Relaxed point defects in Ge2TeSe (Pm)

Each is one defect in a periodic cell, named by the atoms that it adds and removes. Nearby atoms may have rearranged, and its site needn't be the most stable one. Unless it was free, the lattice is the bulk crystal's, which may come from another functional.

One interstitial Cl atom (ClGe24Se12Te12, charge -1), loosely relaxed in r2SCAN+rVV10:
49
Lattice="4.7294 -8.0892 -5.8856 4.7294 8.0892 -5.8856 3.3687 0 11.7906" pbc="T T T"
Te 8.836 -0.099 -8.499
Ge 4.916 4.05 -5.909
Ge 8.988 -0.063 -5.803
Se 6.383 -2.026 -5.708
Se 6.366 1.901 -5.683
Ge 6.666 5.903 -3.384
Ge 6.522 -6.152 -3.271
Ge 6.47 -2.009 -3.147
Ge 6.486 1.982 -3.053
Te 4.272 -4.228 -2.911
Te 4.19 4.039 -2.917
Te 8.439 -4.104 -2.825
Te 4.198 -0.089 -2.849
Te 8.529 3.877 -2.845
Te 8.439 -0.052 -2.74
Ge 4.237 -4.079 -0.052
Se 2.233 -2.517 -0.056
Ge 8.095 -3.861 0.026
Ge 4.054 0.27 0.031
Ge 4.168 4.123 -0.002
Se 6.183 -6.423 0.07
Se 5.958 -2.192 0.139
Ge 8.216 -0.07 0.095
Se 2.075 2.064 0.064
Ge 8.55 4.006 0.098
Se 9.854 -2.126 0.238
Se 5.903 2.028 0.158
Se 5.989 5.981 0.244
Se 9.962 1.819 0.407
Ge 6.126 -6.22 2.581
Ge 5.981 -2.09 2.73
Ge 10.181 -2.036 2.81
Ge 6.001 2.043 2.779
Ge 6.089 6.033 2.787
Te 3.797 -0.149 2.938
Te 8 -4.141 3.02
Ge 10.26 1.919 2.983
Te 8.027 3.971 3.023
Te 7.931 -0.079 3.108
Ge 7.823 -6.697 5.144
Ge 7.957 -3.787 5.916
Ge 3.759 0.132 5.852
Ge 7.863 0.129 5.948
Se 5.586 1.909 5.93
Se 5.697 -2.288 6.005
Cl 7.827 7.427 6.13
Ge 5.663 2.027 8.472
Ge 5.695 -2.126 8.627
Te 3.481 -0.121 8.693

One interstitial Cl atom (ClGe24Se12Te12, charge +1), loosely relaxed in r2SCAN+rVV10:
49
Lattice="4.7294 -8.0892 -5.8856 4.7294 8.0892 -5.8856 3.3687 0 11.7906" pbc="T T T"
Te 9.024 -0.13 -8.82
Ge 7.176 -2.105 -8.398
Ge 9.099 -0.005 -5.977
Ge 4.911 3.991 -6.014
Ge 4.657 0.131 -5.768
Se 6.628 1.749 -5.735
Se 6.217 -2.026 -5.54
Ge 6.588 -6.082 -3.256
Ge 6.616 1.884 -3.207
Ge 6.544 5.981 -3.211
Ge 6.448 -2.03 -2.978
Te 4.228 3.926 -3.034
Te 4.208 -4.257 -2.902
Te 8.461 -4.094 -2.855
Te 8.539 -0.21 -2.85
Te 4.158 -0.071 -2.885
Te 8.502 3.878 -2.912
Ge 0.128 -0.085 -0.092
Ge 8.23 0.518 -0.109
Ge 4.265 4.25 -0.089
Se 6.152 5.976 -0.064
Ge 4.277 -4.135 -0.027
Se 1.872 -2.126 0.05
Ge 3.987 0.312 0.031
Se 1.855 1.829 0.032
Ge 8.549 4.144 -0.015
Se 6.097 -6.195 0.128
Se 5.975 -2.259 0.11
Se 10.226 2.022 0.108
Se 5.784 2.161 0.16
Ge 8.2 -3.641 0.283
Se 9.399 -1.424 1.138
Ge 6.163 5.962 2.539
Ge 6.062 -6.185 2.726
Ge 5.907 -2.151 2.686
Ge 10.28 1.921 2.692
Ge 5.924 2.128 2.763
Te 8.103 3.843 2.88
Te 7.894 -0.152 3.02
Te 3.785 -0.136 2.981
Te 7.934 -4.193 3.099
Cl 6.352 5.557 5.284
Ge 3.868 0.153 5.862
Ge 7.798 -3.752 5.997
Se 5.628 -2.133 6.01
Se 5.56 1.951 5.99
Ge 5.584 2.006 8.524
Ge 5.612 -2.082 8.643
Te 3.382 -0.143 8.818

One interstitial Cl atom (ClGe24Se12Te12, atomic moments summing to 0.7 μB), loosely relaxed in r2SCAN+rVV10:
49
Lattice="4.7294 -8.0892 -5.8856 4.7294 8.0892 -5.8856 3.3687 0 11.7906" pbc="T T T"
Te 8.956 -0.163 -8.791
Ge 5.037 4 -6.045
Ge 9.002 -0.008 -5.949
Ge 4.656 0.141 -5.782
Se 6.243 -2.053 -5.663
Se 6.727 1.664 -5.708
Ge 6.535 -6.075 -3.212
Ge 6.616 1.903 -3.182
Ge 6.415 -2.017 -3.068
Ge 6.573 6.008 -3.128
Te 4.148 4.019 -3.018
Te 4.214 -4.227 -2.854
Te 8.542 3.908 -2.899
Te 8.402 -4.042 -2.811
Te 8.494 -0.193 -2.757
Te 4.176 -0.026 -2.816
Ge 0.123 -0.062 -0.073
Ge 4.301 4.267 -0.121
Se 6.242 5.913 -0.131
Ge 4.199 -4.114 -0.008
Ge 8.227 0.454 0.029
Ge 8.566 4.124 -0.024
Se 6.01 -6.217 0.148
Ge 8.059 -3.809 0.091
Se 5.92 -2.28 0.091
Se 1.934 -2.11 0.101
Ge 3.969 0.326 0.059
Se 1.829 1.862 0.075
Se 10.294 1.927 0.12
Se 5.757 2.152 0.235
Se 9.275 -1.705 0.766
Ge 6.25 5.953 2.507
Ge 6.036 -6.182 2.748
Ge 5.965 -2.086 2.688
Ge 10.336 1.914 2.669
Te 8.182 3.827 2.839
Ge 5.945 2.132 2.874
Te 3.798 -0.1 3.015
Te 7.924 -4.175 3.141
Ge 10.195 -1.983 3.133
Te 7.863 -0.021 3.185
Cl 6.68 5.539 5.161
Ge 7.819 -3.806 5.948
Ge 3.888 0.168 5.874
Se 5.632 -2.129 6.048
Se 5.6 1.961 6.014
Ge 5.614 2.045 8.575
Ge 5.642 -2.033 8.686
Te 3.397 -0.119 8.825
